Relaxed surfaces of Y3Zn2Al (P-3m1)

Miller indices refer to the conventional cell with roughly a = 5.1 Å, c = 12.5 Å. A slab's termination, or an adsorbate's site, needn't be the most stable one. Unless it was free, the lattice is the bulk crystal's, which may come from another functional.

A (01-11) slab (12 Al, 36 Y and 24 Zn atoms), relaxed in r2SCAN+rVV10:
72
Lattice="10.098 0 0 -2.5245 13.1133 0 0 0 27.667" pbc="T T F"
Zn -0.003 5.67 8.027
Zn 7.551 10.289 8.031
Zn 2.551 10.254 8.051
Y -0.003 2.735 8.729
Y 2.524 7.288 8.664
Y 7.573 7.302 8.656
Y 0.007 11.772 8.713
Y 5.044 11.825 8.707
Y 5.051 2.808 8.78
Al 2.475 4.354 9.525
Al 7.621 4.367 9.524
Al 5.038 8.838 9.516
Al 0.01 8.792 9.57
Zn 7.58 13.02 9.747
Zn 2.519 13.06 9.736
Y 5.046 5.831 10.651
Y 2.535 1.474 10.812
Y 7.564 1.481 10.812
Y -0.001 5.876 10.782
Y 2.504 10.187 10.844
Y 7.593 10.167 10.811
Zn 0.002 2.949 11.81
Zn 5.047 2.976 11.814
Zn 2.534 7.269 11.773
Zn 7.562 7.266 11.756
Zn -0.011 11.673 11.763
Zn 5.061 11.693 11.768
Y -0.002 0.041 12.805
Y 5.052 0.034 12.805
Y 2.522 4.344 12.837
Y 7.576 4.347 12.839
Y 0.001 8.74 12.829
Y 5.047 8.742 12.803
Zn 2.515 1.464 13.838
Zn 7.583 1.452 13.829
Al 0.006 5.808 13.821
Al 5.044 5.813 13.76
Al 7.568 10.222 13.846
Al 2.53 10.217 13.907
Y 7.572 7.289 14.838
Y -0.003 11.683 14.828
Y 5.052 11.685 14.83
Y 0.002 2.875 14.861
Y 5.046 2.882 14.862
Y 2.527 7.287 14.864
Zn 2.512 4.337 15.899
Zn 7.585 4.356 15.904
Zn 0.011 8.763 15.911
Zn 5.04 8.76 15.894
Zn 2.527 13.053 15.853
Zn 7.571 13.08 15.857
Y 5.069 5.842 16.823
Y 2.534 1.435 16.855
Y 7.563 1.442 16.855
Y -0.02 5.863 16.856
Y 7.574 10.153 16.885
Y 2.527 10.199 17.016
Zn -0.007 3.009 17.92
Zn 5.054 2.969 17.931
Al 7.564 7.237 18.097
Al -0.047 11.663 18.143
Al 5.098 11.675 18.142
Al 2.535 7.192 18.151
Y 5.047 0.108 18.887
Y 0.003 0.181 18.938
Y 2.529 4.205 18.96
Y 7.566 4.257 18.954
Y 0.001 8.727 19.011
Y 5.049 8.742 19.003
Zn 0.022 5.74 19.636
Zn 5.022 5.775 19.616
Zn 7.576 10.359 19.64

A (21-30) slab (14 Al, 42 Y and 28 Zn atoms), relaxed in r2SCAN+rVV10:
84
Lattice="12.3628 0 0 0 13.3584 0 0 0 26.3178" pbc="T T F"
Y 11.496 12.497 7.732
Al 8.367 11.969 7.766
Y 5.302 12.613 7.764
Zn 2.157 12.025 7.883
Y 9.77 9.395 8.21
Y 3.482 9.508 8.208
Zn 0.432 9.78 8.223
Zn 6.642 9.826 8.218
Y 6.998 6.852 8.501
Y 0.819 6.835 8.669
Al 3.928 6.53 8.884
Zn 10.014 6.507 9.04
Y 5.146 3.703 9.062
Y 11.324 3.764 9.23
Al 8.195 4.16 9.325
Zn 2.08 4.167 9.388
Y 2.507 1.091 9.458
Y 8.724 1.088 9.508
Zn 11.805 0.94 9.989
Zn 5.537 0.992 10.058
Zn 10.148 11.75 10.304
Al 3.983 11.749 10.389
Y 0.899 11.393 10.515
Y 7.126 11.439 10.519
Al 8.223 8.501 10.745
Zn 2.008 8.545 10.779
Y 11.279 8.546 11.139
Y 5.062 8.622 11.052
Zn 6.206 5.687 11.196
Zn 0.025 5.704 11.35
Y 9.33 5.626 11.727
Y 3.07 5.653 11.661
Zn 10.186 2.608 11.805
Al 4.028 2.697 11.761
Y 0.863 2.862 12.079
Y 7.105 2.879 12.141
Zn 2.203 0.056 12.389
Al 8.334 0.047 12.489
Y 11.355 13.311 12.702
Y 5.192 13.352 12.783
Y 9.281 10.467 13.129
Zn 0 10.496 13.159
Y 3.082 10.524 13.189
Zn 6.181 10.496 13.159
Y 7.171 7.64 13.534
Y 1.008 7.681 13.616
Al 4.029 7.586 13.829
Zn 10.159 7.577 13.929
Y 5.258 4.754 14.177
Y 11.5 4.771 14.238
Zn 2.177 5.025 14.513
Y 3.033 2.008 14.591
Al 8.334 4.936 14.556
Y 9.292 1.981 14.656
Zn 12.338 1.929 14.968
Zn 6.156 1.947 15.122
Y 1.084 12.445 15.179
Y 7.301 12.369 15.266
Zn 10.355 12.447 15.539
Al 4.14 12.491 15.573
Y 5.237 9.552 15.799
Y 11.463 9.599 15.803
Al 8.38 9.243 15.929
Zn 2.215 9.241 16.014
Zn 6.826 6.642 16.26
Zn 0.558 6.694 16.329
Y 3.639 6.545 16.81
Zn 10.283 3.467 16.93
Y 9.856 6.543 16.86
Al 4.168 3.473 16.992
Y 1.039 3.869 17.088
Zn 2.349 1.126 17.278
Y 7.216 3.931 17.256
Al 8.434 1.104 17.434
Y 11.544 0.798 17.649
Y 5.365 0.782 17.817
Zn 5.721 11.166 18.1
Zn 11.931 11.212 18.095
Y 8.881 11.484 18.11
Y 2.593 11.597 18.108
Zn 10.205 8.967 18.434
Y 7.061 8.379 18.553
Y 0.867 8.495 18.586
Al 3.996 9.023 18.552
